Relaxed structures: P-6c2 BaTiSi3O9(0001) on P63/mmc MoTe2(0001)

4 cells of BaTiSi3O9(0001) on 13 of MoTe2(0001), with [1-210] along [7-5-20]; the film is strained by −3.6% and −3.6% in the plane and +3.1% along its normal. The learned potential PET-MAD placed the film on the substrate, for up to three pairs of terminations. DFT then relaxed up to 6 Å on each side of the interface, with the rest of the substrate held and the rest of the film rigid, and the same atoms of each slab alone.

The interface (16 Ba, 52 Mo, 144 O, 48 Si, 104 Te and 16 Ti atoms), relaxed in r2SCAN+rVV10:
380
Lattice="-3.5458 12.2831 0 -8.8645 -9.2123 0 0 0 60.48" pbc="T T F"
Te -8.87 -5.118 6.504
Te -5.324 -5.118 6.504
Te -10.642 -2.047 6.504
Te -7.097 -2.047 6.504
Te -3.551 -2.047 6.504
Te -8.87 1.024 6.504
Te -5.324 1.024 6.504
Te -1.778 1.024 6.504
Te -10.642 4.094 6.504
Te -7.097 4.094 6.504
Te -3.551 4.094 6.504
Te -5.324 7.165 6.504
Te -3.551 10.236 6.504
Mo -8.871 -7.164 8.294
Mo -7.099 -4.094 8.294
Mo -8.871 -1.023 8.294
Mo -5.326 -1.023 8.294
Mo -1.78 -1.023 8.294
Mo -10.644 2.048 8.294
Mo -7.099 2.048 8.294
Mo -3.553 2.048 8.294
Mo -8.872 5.119 8.294
Mo -5.326 5.119 8.294
Mo -1.78 5.119 8.294
Mo -7.099 8.19 8.294
Mo -3.553 8.19 8.294
Te -8.87 -5.118 10.088
Te -5.325 -5.118 10.088
Te -10.643 -2.047 10.088
Te -7.098 -2.047 10.088
Te -3.552 -2.047 10.088
Te -8.87 1.024 10.088
Te -5.325 1.023 10.088
Te -1.779 1.024 10.088
Te -10.643 4.094 10.088
Te -7.098 4.094 10.088
Te -3.552 4.094 10.088
Te -5.325 7.165 10.088
Te -3.552 10.236 10.088
Te -8.865 -7.165 13.566
Te -7.092 -4.094 13.566
Te -8.865 -1.024 13.566
Te -5.319 -1.024 13.566
Te -1.773 -1.024 13.566
Te -10.638 2.047 13.566
Te -7.092 2.047 13.566
Te -3.546 2.047 13.566
Te -8.865 5.118 13.566
Te -5.319 5.118 13.566
Te -1.773 5.118 13.566
Te -7.092 8.189 13.566
Te -3.546 8.189 13.566
Mo -8.865 -5.118 15.361
Mo -5.319 -5.118 15.361
Mo -10.637 -2.047 15.361
Mo -7.092 -2.047 15.361
Mo -3.546 -2.047 15.361
Mo -8.865 1.024 15.361
Mo -5.319 1.024 15.361
Mo -1.773 1.024 15.361
Mo -10.637 4.094 15.361
Mo -7.092 4.094 15.361
Mo -3.546 4.094 15.361
Mo -5.319 7.165 15.361
Mo -3.546 10.236 15.361
Te -8.865 -7.165 17.156
Te -7.092 -4.094 17.156
Te -8.865 -1.024 17.156
Te -5.319 -1.024 17.156
Te -1.773 -1.024 17.156
Te -10.638 2.047 17.156
Te -7.092 2.047 17.156
Te -3.546 2.047 17.156
Te -8.865 5.118 17.156
Te -5.319 5.118 17.156
Te -1.773 5.118 17.156
Te -7.092 8.189 17.156
Te -3.546 8.189 17.156
Te -8.865 -5.118 20.685
Te -5.319 -5.118 20.685
Te -10.637 -2.047 20.685
Te -7.092 -2.047 20.685
Te -3.546 -2.047 20.685
Te -8.865 1.024 20.685
Te -5.319 1.024 20.685
Te -1.773 1.024 20.685
Te -10.637 4.094 20.685
Te -7.092 4.094 20.685
Te -3.546 4.094 20.685
Te -5.319 7.165 20.685
Te -3.546 10.236 20.685
Mo -8.865 -7.165 22.481
Mo -7.092 -4.094 22.481
Mo -8.865 -1.024 22.481
Mo -5.319 -1.024 22.481
Mo -1.773 -1.024 22.481
Mo -10.638 2.047 22.481
Mo -7.092 2.047 22.481
Mo -3.546 2.047 22.481
Mo -8.865 5.118 22.481
Mo -5.319 5.118 22.481
Mo -1.773 5.118 22.481
Mo -7.092 8.189 22.481
Mo -3.546 8.189 22.481
Te -8.865 -5.118 24.276
Te -5.319 -5.118 24.276
Te -10.637 -2.047 24.276
Te -7.092 -2.047 24.276
Te -3.546 -2.047 24.276
Te -8.865 1.024 24.276
Te -5.319 1.024 24.276
Te -1.773 1.024 24.276
Te -10.637 4.094 24.276
Te -7.092 4.094 24.276
Te -3.546 4.094 24.276
Te -5.319 7.165 24.276
Te -3.546 10.236 24.276
Te -5.329 5.071 27.736
Te -7.122 8.166 27.736
Te -8.856 -7.192 27.81
Te -7.107 -4.104 27.768
Te -8.86 -0.999 27.824
Te -5.338 -1.036 27.781
Te -1.749 -1.035 27.787
Te -7.125 2.006 27.829
Te -3.572 2.01 27.794
Te -8.888 5.073 27.805
Te -1.777 5.099 27.756
Te -3.542 8.215 27.769
Te -10.631 2.024 27.871
Mo -10.652 -2.07 29.548
Mo -3.544 -2.068 29.536
Mo -5.328 7.13 29.496
Mo -8.87 -5.115 29.57
Mo -5.342 -5.136 29.56
Mo -7.092 -2.081 29.59
Mo -5.347 0.989 29.609
Mo -1.787 1.005 29.584
Mo -10.647 4.067 29.642
Mo -7.076 4.071 29.582
Mo -3.554 4.086 29.551
Mo -3.558 10.234 29.639
Mo -8.871 1.02 29.686
Te -5.309 5.128 31.346
Te -3.589 8.113 31.318
Te -7.076 8.153 31.298
Te -8.893 -7.144 31.355
Te -7.094 -4.125 31.384
Te -8.886 -1.093 31.379
Te -5.311 -1.084 31.363
Te -1.827 -1.032 31.377
Te -3.563 2.047 31.367
Te -7.067 2.06 31.435
Te -8.834 5.112 31.356
Te -1.791 5.114 31.351
Te -10.678 2.054 31.513
O -6.898 -0.138 33.538
O -6.572 4.183 33.704
O -8.164 6.341 34.293
O -4.269 -0.52 34.424
O -1.088 3.306 34.351
O -3.129 8.89 34.41
O -8.626 -8.435 34.541
O -4.269 -3.482 34.53
O -9.503 3.788 34.51
O -3.986 4.052 34.56
O -5.44 7.729 34.632
O -2.192 -1.96 34.722
Si -10.851 2.893 34.68
O -7.231 -6.225 34.82
O -10.414 -2.562 34.848
O -7.729 -2.426 34.777
Si -7.572 -0.72 34.791
Si -5.633 3.662 34.814
O -9.193 -0.226 34.886
O -5.554 1.994 34.939
Si -7.055 7.385 34.928
Si -8.744 -6.845 35.025
Si -3.831 -1.98 35.023
O -2.922 1.679 35.013
Si -2.631 3.287 35.049
Si -9.263 5.355 34.994
Si -10.64 -0.893 35.146
Si -4.656 9.123 35.058
Si -4.379 0.923 35.206
Si -9.006 -3.199 35.272
O -10.848 1.907 35.934
O -6.905 -0.463 36.286
O -6.185 4.172 36.329
O -8.759 -4.209 36.422
O -4.455 -2.048 36.519
O -2.419 3.97 36.503
O -6.887 6.937 36.475
O -9.164 -6.962 36.579
O -8.926 5.279 36.568
O -4.351 9.558 36.587
O -10.916 -0.948 36.721
O -4.342 0.602 36.783
Ba -8.01 1.835 37.215
Ba -3.728 6.169 37.336
Ba -6.085 -4.353 37.419
Ba -1.825 0.079 37.386
Ti -7.201 5.315 37.535
Ti -5.42 -0.748 37.603
Ti -9.799 -5.493 37.697
Ti -11.623 0.594 37.653
O -8.229 -5.634 38.739
O -6.403 -2.026 38.687
O -10.023 0.492 38.709
O -6.037 0.65 38.75
O -12.1 2.152 38.681
O -1.902 2.529 38.75
O -8.123 4.079 38.72
O -5.644 5.094 38.737
O -1.511 5.237 38.71
O -3.889 -1.014 38.79
O -7.755 6.709 38.788
O -3.62 8.659 38.808
O -8.691 -7.955 40.078
Si -7.982 -6.492 40.077
Si -9.82 -3.311 40.078
O -4.259 -3.348 40.078
O -8.199 -3.195 40.076
Si -7.223 -1.887 40.079
Si -3.55 -1.886 40.077
O -10.464 -1.813 40.078
O -8.135 -0.542 40.078
Si -9.755 -0.35 40.077
Si -5.388 1.295 40.078
O -3.766 1.411 40.076
Si -2.791 2.719 40.079
Si -11.593 2.831 40.078
O -6.032 2.793 40.078
O -9.972 2.947 40.076
O -3.703 4.065 40.078
Si -8.996 4.254 40.079
Si -5.323 4.256 40.077
O -9.908 5.6 40.078
Si -7.16 7.437 40.078
O -5.539 7.553 40.076
Si -4.564 8.861 40.079
O -5.476 10.206 40.078
O -8.292 -5.724 41.452
O -10.329 -3.963 41.452
O -6.407 -2.004 41.455
O -3.86 -1.118 41.452
O -10.065 0.417 41.452
O -5.896 0.643 41.452
O -12.101 2.179 41.452
O -1.975 2.602 41.455
O -8.18 4.138 41.455
O -5.632 5.023 41.452
O -7.669 6.785 41.452
O -3.748 8.744 41.455
Ti -9.818 -5.433 42.599
Ba -6.275 -4.408 42.604
Ti -5.386 -0.826 42.599
Ba -1.843 0.198 42.604
Ti -11.591 0.709 42.599
Ba -8.048 1.734 42.604
Ti -7.159 5.315 42.599
Ba -3.616 6.34 42.604
O -9.471 -6.944 43.747
O -8.683 -4.374 43.748
O -5.038 -2.338 43.747
O -11.243 -0.803 43.747
O -6.872 -0.373 43.746
O -4.251 0.232 43.748
O -10.456 1.768 43.748
O -6.811 3.803 43.747
O -2.44 4.233 43.746
O -8.645 5.768 43.746
O -6.024 6.374 43.748
O -4.213 10.374 43.746
Si -8.688 -7.222 45.12
O -7.252 -6.458 45.119
Si -8.836 -3.557 45.12
O -10.215 -2.695 45.121
Si -4.255 -2.616 45.12
O -7.561 -2.537 45.12
O -2.819 -1.852 45.119
Si -10.461 -1.081 45.12
Si -7.503 -0.911 45.12
O -9.024 -0.316 45.119
Si -4.404 1.049 45.12
O -5.783 1.911 45.121
O -3.129 2.069 45.12
Si -10.609 2.584 45.12
O -11.988 3.446 45.121
Si -6.028 3.526 45.12
O -9.334 3.605 45.12
Si -3.071 3.695 45.12
O -4.592 4.29 45.119
Si -9.276 5.231 45.12
Si -6.177 7.191 45.12
O -7.556 8.052 45.121
O -4.902 8.211 45.12
Si -4.844 9.837 45.12
O -9.471 -6.945 46.493
O -8.684 -4.372 46.494
O -5.039 -2.339 46.493
O -11.244 -0.804 46.493
O -6.875 -0.372 46.495
O -4.252 0.234 46.494
O -10.457 1.769 46.494
O -6.812 3.803 46.493
O -2.443 4.235 46.495
O -8.648 5.77 46.495
O -6.024 6.376 46.494
O -4.215 10.376 46.495
Ti -9.821 -5.432 47.642
Ba -6.275 -4.405 47.643
Ti -5.388 -0.826 47.642
Ba -1.843 0.201 47.643
Ti -11.593 0.71 47.642
Ba -8.048 1.736 47.643
Ti -7.161 5.316 47.642
Ba -3.616 6.343 47.643
O -8.134 -5.865 48.526
O -9.907 0.277 48.526
O -3.81 -1.11 48.743
O -5.583 5.031 48.743
O -5.97 0.638 48.79
O -7.743 6.78 48.79
O -10.271 -4.127 48.91
O -6.405 -1.929 48.911
O -12.044 2.015 48.91
O -1.844 2.522 48.86
O -8.178 4.212 48.911
O -3.617 8.664 48.86
O -8.674 -8.039 49.95
Si -8.094 -6.539 49.976
O -10.447 -1.898 49.95
Si -9.867 -0.398 49.976
O -3.812 1.37 50.011
O -5.585 7.511 50.011
O -4.245 -3.276 50.105
Si -3.405 -1.887 50.077
Si -5.418 1.359 50.103
O -6.018 2.866 50.105
O -3.595 3.968 50.116
Si -5.178 4.254 50.077
Si -7.191 7.501 50.103
O -5.368 10.109 50.116
O -8.186 -3.208 50.24
Si -2.724 2.576 50.206
O -9.959 2.934 50.24
Si -4.497 8.717 50.206
Si -9.826 -3.37 50.262
Si -7.277 -1.865 50.259
Si -11.599 2.771 50.262
Si -9.05 4.276 50.259
O -6.465 -6.685 50.363
O -8.238 -0.543 50.363
O -8.703 -5.609 51.094
O -10.476 0.532 51.094
O -3.665 -1.076 51.457
O -5.929 0.783 51.536
O -5.438 5.066 51.457
O -7.702 6.925 51.536
O -10.394 -3.718 51.729
O -6.504 -2.022 51.709
O -2.08 2.325 51.654
O -12.167 2.423 51.729
O -8.277 4.119 51.709
O -3.853 8.466 51.654
Ti -5.248 -0.757 52.333
Ti -7.021 5.385 52.333
Ba -6.815 -4.708 52.484
Ba -8.588 1.434 52.484
Ti -1.283 3.818 52.702
Ti -3.056 9.959 52.702
Ba -1.929 0.072 53.246
Ba -3.702 6.214 53.246
O -8.727 -5.513 53.733
O -10.5 0.628 53.733
O -2.638 4.151 53.77
O -4.411 10.292 53.77
O -4.838 -0.546 53.931
O -6.611 5.595 53.931

The strained slab of P-6c2 BaTiSi3O9(0001) alone (16 Ba, 144 O, 48 Si and 16 Ti atoms), relaxed in r2SCAN+rVV10:
224
Lattice="-3.5458 12.2831 0 -8.8645 -9.2123 0 0 0 33.6" pbc="T T F"
O -10.271 -1.3 6.737
O -7.872 5.767 7.045
O -10.869 1.479 7.108
O -1.075 2.762 7.068
O -5.846 -0.239 7.178
O -7.042 -6.413 7.288
O -3.327 1.311 7.284
O -5.554 5.291 7.301
O -8.405 0.515 7.398
Si -10.012 0.153 7.454
O -5.711 2.313 7.551
O -2.691 -2.045 7.732
O -9.413 3.599 7.658
Si -6.56 6.634 7.747
O -5.149 7.748 7.659
Si -4.855 0.934 7.817
Si -2.54 2.651 7.845
Si -9.148 5.222 7.833
Si -8.529 -6.753 7.88
O -4.163 -4.29 7.858
O -8.047 -2.053 7.863
Si -7.279 -0.593 7.913
O -3.676 3.825 7.975
Si -5.355 3.862 8.03
O -8.483 -8.422 8.124
Si -9.7 -2.09 8.125
Si -10.757 2.803 8.095
Si -5.158 9.165 8.458
Si -3.859 -2.898 8.606
O -10.312 -3.357 8.804
O -10.14 -0.604 8.978
O -3.799 9.764 9.038
O -8.547 -5.837 9.222
O -5.156 -2.25 9.238
O -4.531 0.459 9.345
O -2.072 2.51 9.387
O -6.207 3.876 9.43
O -8.894 5.441 9.428
O -6.388 6.441 9.381
O -7.057 -0.348 9.492
O -10.556 2.146 9.56
O -6.22 9.072 9.762
Ba -3.756 6.322 10.067
Ba -2.004 -0.013 10.171
Ba -7.96 1.92 10.224
Ba -6.318 -4.519 10.27
Ti -5.508 -0.797 10.527
Ti -7.165 5.29 10.521
Ti -9.859 -5.557 10.569
Ti -11.502 0.768 10.566
O -10.359 -4.026 11.577
O -6.425 -2.079 11.613
O -3.914 -1.111 11.627
O -10.031 0.418 11.616
O -3.694 8.727 11.611
O -3.328 11.339 11.623
O -8.328 -5.706 11.657
O -6.005 0.614 11.661
O -1.842 2.486 11.735
O -8.142 4.048 11.663
O -5.618 5.088 11.672
O -7.765 6.724 11.658
O -8.706 -7.994 12.99
Si -7.997 -6.532 12.989
Si -9.835 -3.351 12.99
O -4.273 -3.388 12.99
O -8.213 -3.235 12.988
O -10.479 -1.853 12.99
Si -7.238 -1.927 12.991
Si -3.565 -1.925 12.989
O -8.15 -0.581 12.99
Si -9.77 -0.39 12.989
Si -5.402 1.256 12.99
O -3.781 1.372 12.988
Si -2.806 2.679 12.991
Si -11.608 2.791 12.99
O -6.046 2.753 12.99
O -9.986 2.907 12.988
O -3.718 4.025 12.99
Si -9.011 4.215 12.991
Si -5.338 4.216 12.989
O -9.923 5.56 12.99
Si -7.175 7.397 12.99
O -5.554 7.513 12.988
Si -4.579 8.821 12.991
O -5.491 10.166 12.99
O -8.307 -5.764 14.363
O -10.343 -4.003 14.364
O -6.422 -2.043 14.367
O -3.874 -1.158 14.363
O -10.08 0.377 14.363
O -5.911 0.604 14.364
O -12.116 2.139 14.364
O -1.99 2.563 14.367
O -8.195 4.098 14.367
O -5.647 4.984 14.363
O -7.684 6.745 14.364
O -3.763 8.704 14.367
Ti -9.833 -5.472 15.51
Ba -6.29 -4.448 15.516
Ti -5.401 -0.866 15.51
Ba -1.858 0.159 15.516
Ti -11.606 0.669 15.51
Ba -8.063 1.694 15.516
Ti -7.174 5.275 15.51
Ba -3.631 6.3 15.516
O -9.485 -6.984 16.659
O -8.698 -4.414 16.66
O -5.053 -2.378 16.659
O -11.258 -0.842 16.659
O -6.887 -0.413 16.658
O -4.266 0.192 16.66
O -10.471 1.728 16.66
O -6.826 3.764 16.659
O -2.455 4.193 16.658
O -8.66 5.729 16.658
O -6.039 6.334 16.66
O -4.228 10.335 16.658
Si -8.703 -7.262 18.032
O -7.266 -6.498 18.031
Si -8.851 -3.597 18.032
O -10.23 -2.735 18.032
Si -4.27 -2.656 18.032
O -7.576 -2.576 18.031
O -2.834 -1.892 18.031
Si -10.476 -1.12 18.032
Si -7.518 -0.95 18.032
O -9.039 -0.356 18.031
Si -4.419 1.009 18.032
O -5.798 1.871 18.032
O -3.144 2.03 18.031
Si -10.624 2.545 18.032
O -12.003 3.407 18.032
Si -6.043 3.486 18.032
O -9.349 3.565 18.031
Si -3.086 3.656 18.032
O -4.607 4.25 18.031
Si -9.291 5.191 18.032
Si -6.192 7.151 18.032
O -7.571 8.013 18.032
O -4.917 8.171 18.031
Si -4.858 9.797 18.032
O -9.486 -6.985 19.404
O -8.699 -4.412 19.405
O -5.054 -2.379 19.404
O -11.259 -0.843 19.404
O -6.89 -0.411 19.406
O -4.266 0.194 19.405
O -10.472 1.73 19.405
O -6.827 3.763 19.404
O -2.457 4.195 19.406
O -8.663 5.73 19.406
O -6.039 6.336 19.405
O -4.23 10.336 19.406
Ti -9.835 -5.472 20.554
Ba -6.29 -4.445 20.554
Ti -5.403 -0.865 20.554
Ba -1.858 0.161 20.554
Ti -11.608 0.67 20.554
Ba -8.063 1.697 20.554
Ti -7.176 5.276 20.554
Ba -3.631 6.303 20.554
O -8.149 -5.904 21.438
O -9.921 0.237 21.438
O -3.825 -1.15 21.655
O -5.985 0.599 21.702
O -5.598 4.992 21.655
O -7.758 6.74 21.702
O -10.286 -4.166 21.822
O -6.42 -1.969 21.823
O -12.059 1.975 21.822
O -1.859 2.482 21.771
O -8.193 4.173 21.823
O -3.632 8.624 21.771
O -8.688 -8.079 22.862
Si -8.109 -6.579 22.888
O -10.461 -1.937 22.862
Si -9.882 -0.437 22.888
O -3.826 1.33 22.923
O -5.599 7.471 22.923
O -4.26 -3.316 23.016
Si -3.42 -1.927 22.988
Si -5.433 1.319 23.014
O -6.033 2.826 23.016
O -3.61 3.928 23.027
Si -5.193 4.214 22.988
Si -7.206 7.461 23.014
O -5.383 10.069 23.027
Si -2.739 2.536 23.118
Si -4.512 8.678 23.118
Si -9.841 -3.41 23.173
O -8.201 -3.247 23.152
Si -7.292 -1.905 23.171
Si -11.614 2.732 23.173
O -9.974 2.894 23.152
Si -9.065 4.236 23.171
O -6.48 -6.725 23.274
O -8.253 -0.583 23.274
O -8.717 -5.649 24.006
O -10.49 0.492 24.006
O -3.679 -1.115 24.369
O -5.944 0.743 24.448
O -5.452 5.026 24.369
O -7.717 6.885 24.448
O -10.409 -3.758 24.641
O -6.518 -2.062 24.621
O -2.094 2.285 24.565
O -12.182 2.384 24.641
O -8.291 4.08 24.621
O -3.867 8.427 24.565
Ti -5.263 -0.796 25.244
Ti -7.036 5.345 25.244
Ba -6.83 -4.747 25.395
Ba -8.603 1.394 25.395
Ti -1.298 3.778 25.613
Ti -3.071 9.919 25.613
Ba -1.944 0.033 26.157
Ba -3.717 6.174 26.157
O -8.741 -5.553 26.645
O -10.514 0.588 26.645
O -2.653 4.111 26.681
O -4.426 10.253 26.681
O -4.853 -0.586 26.843
O -6.626 5.556 26.843
